Relaxed crystal structures

Ga3AlP4 (P-43m), relaxed in r2SCANh:
{"group": "P-43m", "cell": {"a": 5.451}, "sites": [["Ga", "3c", 0, 0.5, 0.5], ["Al", "1a", 0, 0, 0], ["P", "4e", 0.25, 0.25, 0.25]]}

YGa12Al3P16 (I-43m), relaxed in r2SCANh:
{"group": "I-43m", "cell": {"a": 11.011}, "sites": [["Y", "2a", 0, 0, 0], ["Ga", "24g", 0.246, 0.246, 0.4991], ["Al", "6b", 0, 0.5, 0.5], ["P", "8c", 0.3613, 0.3613, 0.3613], ["P", "24g", 0.1227, 0.1227, 0.3744]]}

ScGa11Al4P16 (I-42m), relaxed in r2SCANh:
{"group": "I-42m", "cell": {"a": 10.966, "c": 10.97}, "sites": [["Sc", "2a", 0, 0, 0], ["Ga", "2b", 0, 0, 0.5], ["Ga", "4c", 0, 0.5, 0], ["Ga", "16j", 0.0002, 0.2526, 0.2527], ["Al", "8i", 0.248, 0.248, 0.5007], ["P", "8i", 0.1238, 0.1238, 0.625], ["P", "8i", 0.1326, 0.1326, 0.133], ["P", "16j", 0.1237, 0.3747, 0.8763]]}

YGa11Al4P16 (I-42m), no spin, relaxed in r2SCANh:
{"group": "I-42m", "cell": {"a": 11.011, "c": 11.013}, "sites": [["Y", "2a", 0, 0, 0], ["Ga", "2b", 0, 0, 0.5], ["Ga", "4c", 0, 0.5, 0], ["Ga", "16j", 0.0007, 0.2541, 0.2542], ["Al", "8i", 0.2463, 0.2463, 0.5012], ["P", "8i", 0.1229, 0.1229, 0.6253], ["P", "8i", 0.1389, 0.1389, 0.1389], ["P", "16j", 0.1228, 0.3745, 0.8773]]}

Ga12Al3BiP16 (I-43m), relaxed in r2SCANh:
{"group": "I-43m", "cell": {"a": 11.021}, "sites": [["Ga", "24g", 0.2457, 0.2457, 0.5004], ["Al", "6b", 0, 0.5, 0.5], ["Bi", "2a", 0, 0, 0], ["P", "8c", 0.142, 0.142, 0.142], ["P", "24g", 0.1226, 0.1226, 0.6257]]}

Ga12Al4P15N (R3m), relaxed in r2SCANh:
{"group": "R3m", "cell": {"a": 15.235, "c": 9.327}, "sites": [["Ga", "9b", 0.073, 0.927, 0], ["Ga", "9b", 0.251, 0.749, 0.3187], ["Ga", "18c", 0.084, 0.4145, 0.9893], ["Al", "3a", 0, 0, 0.284], ["Al", "9b", 0.1658, 0.8342, 0.6589], ["P", "9b", 0.0816, 0.9184, 0.7461], ["P", "9b", 0.1668, 0.8332, 0.4054], ["P", "9b", 0.2523, 0.7477, 0.0654], ["P", "18c", 0.0881, 0.4213, 0.7393], ["N", "3a", 0, 0, 0.076]]}

Ga12Al3BP16 (I-43m), relaxed in r2SCANh:
{"group": "I-43m", "cell": {"a": 10.783}, "sites": [["Ga", "24g", 0.2448, 0.2448, 0.0013], ["Al", "6b", 0, 0.5, 0.5], ["B", "2a", 0, 0, 0], ["P", "8c", 0.39, 0.39, 0.39], ["P", "24g", 0.1276, 0.1276, 0.3761]]}

InGa11Al4P16 (I-42m), relaxed in r2SCANh:
{"group": "I-42m", "cell": {"a": 10.953, "c": 10.964}, "sites": [["In", "2a", 0, 0, 0], ["Ga", "2b", 0, 0, 0.5], ["Ga", "4c", 0, 0.5, 0], ["Ga", "16j", 0.0004, 0.2521, 0.2523], ["Al", "8i", 0.2481, 0.2481, 0.5004], ["P", "8i", 0.124, 0.124, 0.6252], ["P", "8i", 0.1321, 0.1321, 0.1324], ["P", "16j", 0.1238, 0.3746, 0.8762]]}

Ga12Al4AsP15 (R3m), relaxed in r2SCANh:
{"group": "R3m", "cell": {"a": 15.454, "c": 9.463}, "sites": [["Ga", "9b", 0.0835, 0.9165, 0], ["Ga", "9b", 0.2479, 0.7521, 0.3361], ["Ga", "18c", 0.0838, 0.4166, 0.0006], ["Al", "3a", 0, 0, 0.3274], ["Al", "9b", 0.1665, 0.8335, 0.6679], ["As", "3a", 0, 0, 0.5836], ["P", "9b", 0.0837, 0.9163, 0.2495], ["P", "9b", 0.1667, 0.8333, 0.9172], ["P", "9b", 0.2497, 0.7503, 0.5852], ["P", "18c", 0.0825, 0.4158, 0.2506]]}

LuGa11Al4P16 (I-42m), relaxed in r2SCANh:
{"group": "I-42m", "cell": {"a": 10.995, "c": 10.998}, "sites": [["Lu", "2a", 0, 0, 0], ["Ga", "2b", 0, 0, 0.5], ["Ga", "4c", 0, 0.5, 0], ["Ga", "16j", 0.0005, 0.2536, 0.2537], ["Al", "8i", 0.2469, 0.2469, 0.501], ["P", "8i", 0.1232, 0.1232, 0.6252], ["P", "8i", 0.1364, 0.1364, 0.1366], ["P", "16j", 0.1231, 0.3746, 0.8769]]}
